Relaxed surfaces of Co2Ni2PdAs (Cmcm)

Miller indices refer to the conventional cell with roughly a = 3.6 Å, b = 22.9 Å, c = 3.6 Å. A slab's termination, or an adsorbate's site, needn't be the most stable one. Unless it was free, the lattice is the bulk crystal's, which may come from another functional.

A (010) slab (2 As, 4 Co, 4 Ni and 2 Pd atoms, net moment 9.6 μB), relaxed in r2SCAN:
12
Lattice="3.5652 0 0 0 3.5924 0 0 0 24.1513" pbc="T T F"
Pd 0 0.898 7.436
As 1.783 2.694 7.857
Ni 1.783 0.898 9.51
Ni 0 2.694 9.521
Co 0 0.898 11.204
Co 1.783 2.694 11.276
Co 1.783 0.898 12.876
Co 0 2.694 12.947
Ni 0 0.898 14.63
Ni 1.783 2.694 14.642
As 1.783 0.898 16.294
Pd 0 2.694 16.715
